Relaxed structures: P4/nmm SnO(001) on I-42d ZnGeP2(100)

4 cells of SnO(001) on 1 of ZnGeP2(100), with [110] along [010]; the film is strained by +1.2% and −0.5% in the plane and +0.3% along its normal. The learned potential PET-MAD placed the film on the substrate, for up to three pairs of terminations. DFT then relaxed up to 6 Å on each side of the interface, with the rest of the substrate held and the rest of the film rigid, and the same atoms of each slab alone.

The strained slab of P4/nmm SnO(001) alone (40 O and 40 Sn atoms), relaxed in r2SCAN+rVV10:
80
Lattice="5.4322 0 0 0 10.6814 0 0 0 35.84" pbc="T T F"
Sn 4.09 1.397 7.144
Sn 1.373 4.067 7.144
Sn 4.09 6.738 7.144
Sn 1.375 9.408 7.144
O 0.016 0.061 8.297
O 2.732 0.062 8.298
O 0.015 2.732 8.298
O 2.73 2.732 8.298
O 0.015 5.402 8.298
O 2.731 5.402 8.296
O 0.016 8.072 8.297
O 2.733 8.073 8.298
Sn 1.373 1.396 9.447
Sn 4.089 4.067 9.447
Sn 1.374 6.737 9.447
Sn 4.09 9.407 9.447
Sn 4.088 1.392 11.986
Sn 1.371 4.062 11.986
Sn 4.088 6.733 11.986
Sn 1.371 9.403 11.986
O 0.013 0.057 13.136
O 2.728 0.057 13.135
O 0.012 2.727 13.135
O 2.73 2.727 13.136
O 0.013 5.397 13.136
O 2.728 5.397 13.135
O 0.012 8.068 13.135
O 2.73 8.068 13.136
Sn 1.371 1.393 14.284
Sn 4.087 4.063 14.284
Sn 1.371 6.734 14.284
Sn 4.087 9.404 14.284
Sn 4.088 1.392 16.772
Sn 1.371 4.062 16.772
Sn 4.088 6.733 16.772
Sn 1.371 9.403 16.772
O 0.013 0.057 17.922
O 2.728 0.057 17.921
O 0.012 2.727 17.921
O 2.73 2.727 17.922
O 0.013 5.397 17.922
O 2.728 5.397 17.921
O 0.012 8.068 17.921
O 2.73 8.068 17.922
Sn 1.371 1.393 19.07
Sn 4.087 4.063 19.07
Sn 1.371 6.734 19.07
Sn 4.087 9.404 19.07
Sn 4.088 1.392 21.558
Sn 1.371 4.062 21.558
Sn 4.088 6.733 21.558
Sn 1.371 9.403 21.558
O 0.013 0.057 22.708
O 2.728 0.057 22.707
O 0.012 2.727 22.707
O 2.73 2.727 22.708
O 0.013 5.397 22.708
O 2.728 5.397 22.707
O 0.012 8.068 22.707
O 2.73 8.068 22.708
Sn 1.371 1.393 23.856
Sn 4.087 4.063 23.856
Sn 1.371 6.734 23.856
Sn 4.087 9.404 23.856
Sn 4.091 1.401 26.444
Sn 1.375 4.071 26.444
Sn 4.091 6.742 26.444
Sn 1.375 9.412 26.444
O 0.016 0.066 27.594
O 2.732 0.066 27.594
O 0.016 2.736 27.594
O 2.732 2.736 27.594
O 0.016 5.406 27.594
O 2.732 5.406 27.594
O 0.016 8.077 27.594
O 2.732 8.077 27.594
Sn 1.376 1.401 28.752
Sn 4.092 4.072 28.752
Sn 1.376 6.742 28.752
Sn 4.092 9.412 28.752

The interface (18 Ge, 40 O, 36 P, 40 Sn and 18 Zn atoms), relaxed in r2SCAN+rVV10:
152
Lattice="5.4322 0 0 0 10.6814 0 0 0 61.44" pbc="T T F"
P 0.943 2.16 6.828
P 4.784 3.75 6.92
Ge 2.767 2.897 8.242
Ge 0.439 5.463 8.289
Zn 0.286 0.52 8.356
Zn 2.168 7.295 8.55
P 3.925 1.32 9.547
P 4.154 6.573 9.528
P 1.314 9.345 9.469
P 1.47 4.04 9.798
Zn 5.408 2.621 10.917
Ge 5.351 8.049 10.871
Ge 2.682 10.638 10.919
Zn 2.788 5.4 11.068
P 1.363 1.303 12.298
P 4.106 3.991 12.344
P 1.297 6.748 12.291
P 4.054 9.352 12.271
Zn 0 0 13.657
Ge 2.716 2.67 13.657
Ge 0 5.341 13.657
Zn 2.716 8.011 13.657
P 4.051 1.335 15.015
P 1.358 4.005 14.992
P 4.097 6.676 15.015
P 1.358 9.346 15.038
Ge 2.716 0 16.373
Zn 0 2.67 16.373
Zn 2.716 5.341 16.373
Ge 0 8.011 16.373
P 1.381 1.335 17.731
P 1.335 6.676 17.731
P 4.074 9.346 17.708
P 4.074 4.005 17.754
Zn 0 0 19.089
Ge 2.716 2.67 19.089
Ge 0 5.341 19.089
Zn 2.716 8.011 19.089
P 4.051 1.335 20.447
P 1.358 4.005 20.424
P 4.097 6.676 20.447
P 1.358 9.346 20.47
Ge 2.716 0 21.805
Zn 0 2.67 21.805
Zn 2.716 5.341 21.805
Ge 0 8.011 21.805
P 4.074 9.346 23.14
P 1.381 1.335 23.163
P 4.074 4.005 23.186
P 1.335 6.676 23.163
Zn 0 0 24.521
Ge 2.716 2.67 24.521
Ge 0 5.341 24.521
Zn 2.716 8.011 24.521
P 1.345 3.999 25.845
P 4.04 1.288 25.882
P 4.135 6.725 25.887
P 1.361 9.357 25.906
Zn 5.41 2.642 27.195
Zn 2.686 5.381 27.155
Ge 0.068 8.038 27.291
Ge 2.742 10.606 27.279
P 4.059 4.056 28.465
P 1.403 1.337 28.552
P 1.358 6.654 28.618
P 4.044 9.226 28.73
Zn 5.226 0.27 29.759
Ge 2.599 2.881 29.802
Ge 5.102 5.621 29.874
Zn 3.109 7.361 30.128
P 3.928 1.558 31.166
P 1.247 4.325 31.162
Sn 4.772 3.39 32.681
Sn 2.422 6.481 32.675
Sn 1.874 1.011 32.787
Sn 4.743 9.137 32.855
O 4.15 5.229 33.242
O 0.815 7.774 33.725
O 3.115 2.502 33.899
O 3.543 7.758 34.024
O 3.114 10.427 33.954
O 1.465 5.292 34.109
O 0.354 2.557 34.249
O 0.346 10.323 34.301
Sn 5.089 6.317 34.858
Sn 1.964 9.004 35.13
Sn 4.487 1.026 35.235
Sn 1.925 3.635 35.244
Sn 1.933 1.007 37.735
Sn 4.649 3.678 37.735
Sn 1.933 6.348 37.735
Sn 4.649 9.018 37.735
O 0.575 2.343 38.885
O 3.289 2.342 38.884
O 0.573 5.013 38.884
O 3.291 5.013 38.885
O 0.575 7.683 38.885
O 3.289 7.683 38.884
O 0.573 10.354 38.884
O 3.291 10.354 38.885
Sn 4.649 1.008 40.033
Sn 1.932 3.679 40.033
Sn 4.649 6.349 40.033
Sn 1.932 9.02 40.033
Sn 1.933 1.007 42.521
Sn 4.649 3.678 42.521
Sn 1.933 6.348 42.521
Sn 4.649 9.018 42.521
O 0.575 2.343 43.671
O 3.289 2.342 43.67
O 0.573 5.013 43.67
O 3.291 5.013 43.671
O 0.575 7.683 43.671
O 3.289 7.683 43.67
O 0.573 10.354 43.67
O 3.291 10.354 43.671
Sn 4.649 1.008 44.819
Sn 1.932 3.679 44.819
Sn 4.649 6.349 44.819
Sn 1.932 9.02 44.819
Sn 1.933 1.007 47.307
Sn 4.649 3.678 47.307
Sn 1.933 6.348 47.307
Sn 4.649 9.018 47.307
O 0.575 2.343 48.457
O 3.289 2.342 48.456
O 0.573 5.013 48.456
O 3.291 5.013 48.457
O 0.575 7.683 48.457
O 3.289 7.683 48.456
O 0.573 10.354 48.456
O 3.291 10.354 48.457
Sn 4.649 1.008 49.605
Sn 1.932 3.679 49.605
Sn 4.649 6.349 49.605
Sn 1.932 9.02 49.605
Sn 1.937 1.016 52.193
Sn 4.653 3.687 52.193
Sn 1.937 6.357 52.193
Sn 4.653 9.027 52.193
O 0.577 2.351 53.343
O 3.293 2.352 53.343
O 0.577 5.022 53.343
O 3.294 5.022 53.343
O 0.577 7.692 53.343
O 3.293 7.692 53.343
O 0.577 10.363 53.343
O 3.294 10.363 53.343
Sn 4.653 1.017 54.501
Sn 1.937 3.687 54.501
Sn 4.653 6.357 54.501
Sn 1.937 9.028 54.501
